Relaxed structures: amorphous Ge20Sb12Te46S22

A learned potential made each cell by melting and quenching, and DFT then relaxed it at 0 K.

A cell of the glass, with its volume free (20 Ge, 22 S, 12 Sb and 46 Te atoms), relaxed in r2SCAN+rVV10:
100
Lattice="14.8395 0 0 0 14.8395 0 0 0 14.8395" pbc="T T T"
S 11.169 5.927 0.033
Te 9.423 0.731 0.223
Te 5.004 0.235 0.386
S 7.133 11.831 0.48
S 8.384 8.281 0.734
Sb 3.194 10.858 0.706
Te 14.662 4.785 0.863
S 4.77 8.96 1.136
Te 11.026 10.23 1.124
Sb 13.127 7.126 1.174
Ge 6.804 9.778 1.394
Te 13.526 11.34 1.392
Te 1.394 13.67 1.628
Te 11.244 2.147 1.713
Te 3.723 3.955 1.732
Te 1.385 8.206 1.754
Ge 5.836 13.124 1.871
Ge 5.116 1.873 2.448
Ge 7.436 4.819 2.438
S 4.148 11.967 2.73
Te 5.137 5.904 3.052
Sb 8.833 12.032 3.206
Te 12.215 13.423 3.188
S 8.994 6.141 3.344
Te 7.492 2.41 3.427
S 7.465 10.004 3.509
S 6.979 13.733 3.669
Ge 14.781 14.266 3.684
S 12.325 4.809 3.847
Te 14.395 1.942 3.942
Ge 0.742 8.209 4.164
Te 3.884 0.629 4.512
Te 13.043 8.827 4.629
Te 10.851 0.739 4.725
Sb 10.102 4.527 4.818
S 0.845 6.083 4.874
Te 2.129 2.664 5.222
S 2.025 9.615 5.437
Sb 12.304 11.962 5.72
Sb 13.32 6.063 5.788
Te 9.497 11.562 5.905
Te 0.838 13.147 5.877
Sb 3.851 6.669 6.108
Ge 5.569 1.806 6.525
Te 6.551 7.484 6.564
Te 10.316 6.569 6.873
Sb 14.639 0.649 7.043
Te 5.699 11.503 6.974
Te 11.866 14.462 7.104
Te 3.945 4.019 7.225
Ge 1.393 9.058 7.517
S 11.604 2.884 7.62
Te 13.603 8.662 7.64
Te 7.865 14.764 8.007
Te 3.779 0.317 8.163
Te 0.174 4.402 8.152
S 2.666 7.386 8.246
Ge 6.752 9.489 8.213
Te 7.875 4.051 8.533
Ge 10.393 4.55 8.519
Te 9.275 9.792 8.92
S 1.729 10.75 8.965
Sb 5.795 13.249 9.236
Ge 12.997 3.291 9.395
Te 14.574 14.034 9.606
Ge 7.833 1.773 9.869
Te 5.106 5.444 10.092
S 5.718 9.388 10.201
Ge 0.755 5.773 10.345
S 11.638 4.816 10.376
Te 14.033 7.937 10.431
S 2.188 2.667 10.487
Ge 3.599 0.872 10.806
Ge 1.077 9.743 10.906
Sb 10.415 14.209 10.946
Te 13.284 1.199 11.016
S 9.674 1.73 11.134
Ge 6.382 7.43 11.112
Ge 2.989 6.115 11.44
Te 8.897 6.865 11.631
Te 6.016 1.604 11.677
Sb 8.862 10.355 11.658
Te 11.656 10.866 11.689
Te 7.886 13.042 11.657
S 14.512 4.585 11.919
Te 2.345 13.297 11.875
Te 2.784 8.516 12.39
Ge 1.48 3.317 12.524
Te 0.251 11.448 12.649
S 5.724 7.752 13.229
S 2.978 4.83 13.267
Te 4.577 12.261 13.311
Ge 11.445 8.8 13.576
Te 10.931 13.624 13.727
Ge 7.661 6.892 13.952
S 13.679 8.437 13.963
Te 1.101 1.706 14.45
Sb 12.346 3.838 14.457
Te 7.641 4.426 14.722
Te 13.965 14.004 14.822

A cell of the glass, with its volume free (20 Ge, 22 S, 12 Sb and 46 Te atoms), relaxed in r2SCAN+rVV10:
100
Lattice="14.7375 0 0 0 14.7375 0 0 0 14.7375" pbc="T T T"
Sb 4.53 13.625 0.214
Ge 14.642 3.636 0.327
S 1.212 5.495 0.32
S 7.106 6.318 0.286
Te 6.783 0.981 0.406
Sb 10.815 4.334 0.371
Ge 4.743 6.395 0.538
Te 10.853 7.433 0.533
Te 6.754 9.731 0.556
S 1.013 1.89 1.234
Te 14.193 8.386 1.295
Te 10.777 11.228 1.445
S 9.044 3.824 2.124
Te 5.414 11.659 2.109
Te 13.021 4.293 2.198
Ge 7.721 5.616 2.301
Te 5.082 2.11 2.44
Ge 1.437 11.527 2.395
Sb 7.889 13.861 2.387
Te 1.936 8.957 2.598
Ge 12.823 10.157 2.709
S 14.083 12.001 3.029
Te 10.342 0.586 3.111
Te 5.338 5.172 3.437
Te 2.866 13.446 3.444
Te 8.993 7.453 3.709
Te 9.134 11.29 3.686
S 2.301 3.404 3.978
Te 5.059 7.983 3.986
Te 13.828 0.912 4.149
Te 6.377 0.716 4.465
Te 12.24 8.962 4.977
Sb 10.807 13.358 5.002
S 11.421 4.28 5.066
S 1.221 6.454 5.108
Sb 1.702 1.145 5.255
Ge 9.668 5.664 5.412
S 6.17 11.124 5.409
Ge 2.172 4.553 5.827
Ge 10.074 2.332 5.937
S 8.015 4.28 5.97
Te 14.432 9.972 6.302
Sb 4.45 13.118 6.335
Ge 4.753 7.701 6.538
Te 12.537 1.019 6.573
Te 8.655 14.356 6.757
Te 4.675 5.012 6.867
Ge 1.044 7.834 6.86
Te 1.466 13.129 6.932
S 10.4 6.582 7.306
Te 4.318 1.25 7.44
Te 0.767 3.04 7.434
Ge 12.029 4.741 7.425
Ge 6.757 10.543 7.422
S 3.021 8.726 7.535
S 6.495 8.315 7.822
S 9.002 10.551 7.774
S 10.404 3.167 8.274
Ge 8.582 4.67 8.292
S 0.183 6.549 8.531
Ge 9.579 12.637 8.505
Te 12.224 13.006 8.564
Te 5.21 12.04 8.947
S 7.154 2.852 9.071
Te 0.862 14.585 9.234
Sb 6.503 0.309 9.256
Te 11.589 8.941 9.288
Ge 2.699 2.187 9.425
Te 3.627 5.159 9.402
Ge 13.962 8.053 9.893
Te 0.591 10.277 10.187
Ge 12.758 11.099 10.322
Te 8.824 13.386 10.83
Sb 5.961 3.972 10.927
Te 9.385 6.113 11.162
Te 7.856 10.329 11.242
Te 2.075 13.176 11.34
Te 12.246 4.243 11.435
Te 5.051 1.336 11.535
S 14.094 1.193 11.621
S 1.252 4.312 11.551
Sb 10.576 1.959 11.848
Te 6.658 7.783 11.987
S 2.417 7.515 12.254
Te 13.514 7.126 12.352
Ge 14.3 3.193 12.6
Sb 10.863 8.208 12.595
Te 8.587 3.882 12.732
S 5.313 12.553 12.891
Te 12.558 11.536 12.961
Ge 2.336 5.456 13.14
Sb 0.054 9.747 13.321
Sb 0.363 14.283 13.317
Te 4.403 8.656 13.445
Ge 7.247 11.552 13.466
S 4.375 4.696 13.611
Te 2.394 1.408 14.04
Te 8.963 13.345 14.246
Te 11.332 1.38 14.473
Te 1.979 11.758 14.539

A cell of the glass, with its volume free (20 Ge, 22 S, 12 Sb and 46 Te atoms), relaxed in r2SCAN+rVV10:
100
Lattice="14.8538 0 0 0 14.8538 0 0 0 14.8538" pbc="T T T"
Te 13.698 14.315 0.231
S 6.843 14.596 0.265
Te 10.507 8.959 0.687
Sb 3.853 10.148 0.751
Ge 3.283 1.082 1.019
Ge 4.22 6.916 0.957
Te 13.096 8.283 1.339
S 1.364 2.01 1.626
Sb 13.804 11.03 1.635
S 5.476 8.586 1.784
Te 10.661 5.065 2.232
Te 9.751 12.891 2.2
Ge 6.155 14.388 2.424
Te 6.614 4 2.649
Te 0.666 5.904 2.55
Te 5.894 11.838 2.746
Te 3.371 5.268 2.795
S 4.402 0.887 2.933
Ge 10.098 10.399 2.882
Te 1.435 10.588 2.974
Te 13.587 14.751 2.964
Te 8.184 6.215 3.137
Te 8.074 0.488 3.941
Sb 1.488 13.373 4.046
Te 12.346 10.629 4.276
Sb 11.459 13.384 4.402
Te 8.582 9.279 4.698
Te 12.938 3.49 4.789
Ge 12.965 6.311 4.921
Te 6.698 2.632 5.086
Ge 5.942 6.98 5.12
Te 1.54 1.734 5.183
Te 4.31 9.319 5.424
Sb 6.774 11.322 5.476
Te 10.263 3.193 5.584
Te 3.844 13.185 5.905
Te 14.702 12.597 6.195
S 4.524 5.482 6.254
Te 0.589 6.342 6.263
Sb 0.9 9.878 6.534
Te 9.077 12.892 6.681
S 11.674 6.652 6.865
Ge 2.894 0.43 7.012
Sb 14.44 2.475 7.102
S 7.266 7.299 7.064
Te 12.619 0.32 7.508
Te 10.887 11.084 7.747
Ge 13.571 7.238 7.816
Ge 10.871 2.208 7.931
Ge 5.532 6.331 8.033
S 13.759 9.472 7.951
Ge 4.203 9.626 8.014
S 4.362 1.575 8.268
S 2.223 10.51 8.524
S 1.326 0.216 8.657
S 5.76 11.093 8.792
Te 8.745 1.147 8.968
S 12.088 3.543 9.335
S 4.311 7.762 9.255
Sb 8.766 9.97 9.261
S 5.862 4.625 9.41
Ge 2.569 1.821 9.673
S 9.221 5.555 9.686
Sb 4.298 12.946 9.686
Te 1.37 4.079 9.845
Te 14.143 12.097 10.223
Te 13.621 6.399 10.302
Ge 10.565 4.169 10.847
S 8.5 11.883 10.822
Ge 7.379 5.239 10.928
Te 0.76 8.01 11.234
Sb 11.423 13.868 11.19
Ge 9.14 2.25 11.293
Te 9.936 8.469 11.406
Te 6.063 14.423 11.397
S 2.782 0.964 11.718
Te 3.16 11.327 11.691
Te 13.637 0.725 11.784
Te 3.195 4.925 11.884
Sb 13.613 9.872 11.9
S 7.35 3.318 12.127
Sb 0.896 13.231 12.326
Ge 9.44 10.788 12.537
Te 7.166 7.167 12.701
Te 9.761 0.488 13.034
Te 11.626 5.164 13.002
Ge 2.588 2.743 13.131
Te 5.809 10.851 13.261
Te 11.453 12.143 13.476
Ge 5.453 13.469 13.736
Te 0.557 10.778 13.9
Ge 12.878 1.853 14.146
Te 5.527 5.361 14.189
S 8.076 10.71 14.344
S 4.39 2.361 14.453
Ge 0.466 2.733 14.49
Te 9.659 4.09 14.749
Te 0.374 5.382 14.728
S 2.703 8.121 14.706
Te 3.037 13.54 14.852

A cell of the glass, with its volume free (20 Ge, 22 S, 12 Sb and 46 Te atoms), relaxed in r2SCAN+rVV10:
100
Lattice="14.8007 0 0 0 14.8007 0 0 0 14.8007" pbc="T T T"
Sb 9.923 12.692 0.103
Te 8.059 10.557 0.182
Sb 13.455 8.952 0.434
Te 0.919 12.09 0.578
Te 6.346 2.958 0.75
S 13.992 6.548 0.86
Ge 1.358 6.479 1.349
Ge 4.107 8.546 1.575
S 9.376 1.095 1.746
S 1.872 8.662 1.726
Te 6.543 13.558 1.703
Ge 10.834 2.778 1.847
Te 3.283 1.606 2.062
S 4.97 6.603 2.19
Te 7.789 7.789 2.454
S 4.944 10.281 2.618
Te 11.313 12.656 2.632
Te 10.467 8.509 2.839
Te 13.023 1.831 2.868
Ge 5.223 0.319 3.325
Te 1.206 4.792 3.368
Te 7.803 5.044 3.503
Ge 2.868 11.295 3.463
Te 10.447 4.624 3.672
Sb 9.231 0.032 3.948
Te 3.753 3.802 3.92
Ge 10.221 10.785 4.104
Te 7.789 11.53 4.603
Te 14.643 12.572 4.612
Te 6.809 1.823 4.769
Sb 6.615 8.995 4.896
Sb 2.301 7.934 4.956
Te 14.261 8.035 4.985
Te 4.249 13.242 4.991
Te 11.488 1.176 5.165
S 2.823 10.24 5.577
Te 1.034 1.303 5.74
Ge 13.914 10.394 5.94
Ge 1.761 13.606 6.021
S 8.465 8.128 6.344
Te 11.384 10.795 6.422
Te 3.485 2.259 6.542
Te 5.291 5.949 6.46
S 13.575 4.283 6.639
Te 9.638 4.324 7.501
Te 2.869 6.852 7.541
Te 9.536 14.6 7.518
Ge 6.845 7.592 7.79
Sb 6.451 14.564 7.83
Ge 12.074 4.991 8.141
S 11.704 7.2 8.142
Te 13.034 0.593 8.41
Te 5.565 9.791 8.38
Sb 14.64 2.956 8.488
Te 14.569 10.757 8.452
Te 2.202 12.935 8.499
Sb 8.013 11.302 8.575
Ge 9.238 2.09 8.69
Te 3.681 0.485 8.978
Te 6.672 2.289 9.048
Te 0.5 8.31 9.438
S 7.778 6.767 9.612
S 6.673 13.017 9.765
S 12.993 4.145 9.992
Sb 12.475 8.288 10.209
Sb 3.856 5 10.254
Ge 11.897 0.915 10.712
S 1.43 4.955 10.715
S 10.099 2.243 10.762
Te 9.369 10.135 10.754
Te 0.937 0.847 11.161
Sb 7.034 8.539 11.207
S 11.028 13.668 11.155
S 4.413 7.035 11.478
S 14.327 12.365 11.519
Te 7.527 4.463 11.726
Te 3.006 11.004 11.919
Ge 1.62 3.167 12.114
Te 12.206 6.253 12.128
Te 4.21 3.204 12.402
Ge 13.569 1.337 12.55
Te 7.841 0.461 12.737
Ge 12.526 13.005 12.654
Ge 2.713 7.881 12.928
Te 6.625 11.809 12.949
S 14.452 9.114 12.991
Ge 0.644 11.144 13.066
Te 8.056 6.72 13.269
Ge 8.192 2.872 13.687
S 11.629 11.31 13.748
Te 14.481 3.381 13.862
Te 11.059 7.867 14.061
S 13.016 14.62 14.113
Te 3.524 14.742 14.142
Te 10.656 3.628 14.198
S 4.726 8.533 14.221
S 2.566 5.699 14.442
Sb 4.006 11.939 14.428
Ge 5.066 6.045 14.53
Ge 6.053 0.529 14.594

A cell of the glass, with its volume free (20 Ge, 22 S, 12 Sb and 46 Te atoms), relaxed in r2SCAN+rVV10:
100
Lattice="14.7901 0 0 0 14.7901 0 0 0 14.7901" pbc="T T T"
S 1.628 9.319 0.099
S 12.383 10.81 0.134
S 11.515 7.129 0.18
Te 5.418 3.031 0.431
Te 7.691 6.614 0.603
Te 8.406 9.241 0.711
Te 3.826 13.291 0.85
Ge 11.146 9.142 0.976
S 3.187 6.251 1.543
Te 1.089 11.976 1.804
Ge 2.58 8.385 1.908
Te 9.408 4.498 2.067
Ge 13.196 11.381 2.245
S 4.476 9.493 2.288
Ge 3.981 2.364 2.479
S 1.859 3.123 2.543
Te 12.09 13.85 2.574
Te 8.039 0.125 2.674
Ge 9.595 12.606 2.861
Ge 3.482 14.766 2.943
Ge 1.964 5.258 3.136
Te 14.319 6.109 3.3
Te 10.536 2.218 3.446
Te 0.953 14.324 3.437
Te 11.587 9.569 3.474
Te 0.812 8.582 3.771
Te 13.232 2.953 3.873
S 5.273 3.138 4.126
Sb 3.921 11.024 4.178
Te 6.742 11.282 4.248
Te 5.828 6.905 4.251
Te 8.326 8.077 4.32
Ge 9.349 5.694 4.387
Ge 6.67 13.851 4.596
S 4.506 14.326 4.919
S 2.885 5.716 5.128
S 11.392 6.179 5.142
Ge 12.401 13.461 5.219
Te 14.345 11.687 5.567
Ge 3.798 3.739 5.719
Te 10.017 12.434 5.661
S 8.339 4.432 5.968
Sb 11.959 4 6.182
Te 4.137 9.211 6.379
Te 2.166 1.955 6.501
Ge 6.61 5.789 6.472
Te 13.031 9.437 6.507
Te 13.361 0.644 6.638
Te 7.861 14.42 6.895
S 14.033 4.897 7.095
S 5.069 4.445 7.431
Te 8.863 9.286 7.621
Te 5.526 0.996 7.895
Sb 5.886 11.486 8.164
Te 7.029 7.318 8.577
Sb 2.455 10.04 8.568
Te 13.568 13.47 8.647
Te 4.056 13.577 8.729
Te 1.936 7.217 8.814
Te 10.422 6.3 9.014
Ge 1.722 3.026 9.145
Te 9.894 1.97 9.169
Sb 13.369 6.054 9.18
Te 13.04 9.745 9.21
Sb 10.386 11.062 9.351
S 4.523 10.312 9.885
S 1.614 0.874 10.16
Te 7.696 12.673 10.216
Ge 9.457 4.203 10.306
Sb 7.32 1.383 10.407
S 3.66 3.45 10.476
Te 6.875 4.242 10.582
Te 13.942 3.674 10.675
Sb 13.289 0.151 11.068
Ge 1.157 7.562 11.262
S 10.982 14.033 11.349
S 1.704 9.721 11.592
Ge 3.046 1.685 11.678
Ge 10.253 7.424 11.682
S 7.883 7.97 11.661
S 4.88 0.325 11.983
Te 13.44 7.732 12.004
Te 10.683 10.589 12.114
Te 14.15 12.51 12.239
Te 2.054 13.027 12.343
Te 6.661 11.814 12.621
Te 10.115 4.754 12.835
Ge 8.324 9.795 12.822
Ge 12.597 3.767 12.939
Te 2.074 5.916 13.014
Te 4.496 7.177 12.958
Sb 3.478 9.837 13.288
Te 8.502 1.752 13.393
S 2.08 1.985 13.64
Sb 10.448 14.475 13.681
Sb 6.004 0.448 14.244
Te 12.588 1.447 14.257
Ge 1.476 14.657 14.432
S 13.777 4.523 14.691
Sb 14.048 6.968 14.694

A cell of the glass, with its volume free (20 Ge, 22 S, 12 Sb and 46 Te atoms), relaxed in r2SCAN+rVV10:
100
Lattice="14.7454 0 0 0 14.7454 0 0 0 14.7454" pbc="T T T"
Te 1.072 1.514 0.025
S 2.416 5.031 0.035
S 3.776 8.265 0.048
S 4.994 2.379 0.055
Ge 6.257 4.258 0.134
Te 7.836 14.464 0.187
S 13.234 4.554 0.521
Sb 6.23 7.735 0.497
Te 8.882 11.917 0.728
Te 12.994 14.2 0.674
Te 9.42 6.452 1.04
Te 4.217 11.894 1.202
S 5.693 5.667 1.803
Te 12.354 9.899 1.793
Te 0.694 11.062 1.835
Sb 12.318 2.775 1.964
Ge 6.658 11.57 2.101
Ge 12.997 7.2 2.285
Te 3.689 14.313 2.309
Te 9.673 9.059 2.356
Ge 7.582 0.14 2.736
Te 0.968 7.138 2.765
Sb 0.026 13.691 2.87
Te 6.45 9.12 3.035
Ge 8.721 5.064 3.28
Te 5.945 2.053 3.396
Te 14.678 2.392 3.497
Ge 1.023 9.453 3.842
S 6.981 13.008 3.813
Te 9.746 0.934 4.026
Te 11.293 4.477 4.076
Ge 12.264 11.069 4.188
S 12.798 13.232 4.336
S 3.079 9.521 4.705
S 8.786 6.728 4.975
Te 12.421 7.156 4.986
Te 9.86 10.76 5.093
Sb 3.654 14.252 5.23
Sb 7.987 2.765 5.256
Ge 14.664 5.498 5.309
S 1.6 12.86 5.609
Te 13.927 9.703 5.75
Sb 13.103 1.865 5.85
Sb 6.638 6.425 5.971
Te 2.942 3.867 6.069
S 4.914 12.298 6.072
Ge 2.988 11.204 6.186
Te 6.316 9.087 6.802
Te 10.26 12.976 6.844
S 0.427 1.13 6.995
S 13.46 4.026 7.022
Sb 3.239 6.611 6.96
Te 7.136 0.891 7.256
Te 0.524 6.784 7.676
Te 9.976 4.185 7.789
Sb 0.969 3.276 8.082
Sb 5.544 2.906 8.316
Te 2.3 9.916 8.303
S 14.291 12.943 8.388
Te 7.535 5.142 8.543
S 11.152 9.407 8.51
Te 11.224 0.856 8.551
Te 3 0.754 8.789
Ge 10.324 11.463 8.935
Sb 7.773 8.774 9.229
Te 4.329 6.065 9.466
S 8.208 11.156 9.615
S 4.825 12.439 9.631
Ge 12.739 13.867 9.738
Ge 1.204 13.619 9.754
Ge 2.753 11.722 10.104
Te 12.403 6.313 10.189
S 14.181 9.805 10.203
Te 10.787 2.95 10.541
Ge 12.165 8.878 10.473
S 11.355 12.378 10.712
Te 7.748 14.436 10.945
Te 5.475 8.974 10.968
Te 6.492 2.129 11.123
Ge 3.992 1.194 11.19
Te 1.814 6.754 11.427
Te 14.403 0.106 11.547
Ge 5.631 13.002 11.637
S 2.893 3.053 11.726
Te 8.938 7.694 12.227
Te 10.736 5.543 12.314
Ge 0.059 9.904 12.351
Te 2.544 10.699 12.47
Te 5.812 5.593 12.681
Te 10.898 9.549 12.694
S 4.008 14.264 12.662
Te 6.43 10.798 12.838
Te 11.818 1.594 13.011
Sb 14.054 3.306 13.327
Ge 3.459 6.528 13.438
S 13.433 11.336 13.358
Te 0.003 7.582 13.464
Ge 0.17 13.071 13.805
Ge 3.009 3.046 13.996
Te 8.742 3.641 14.719
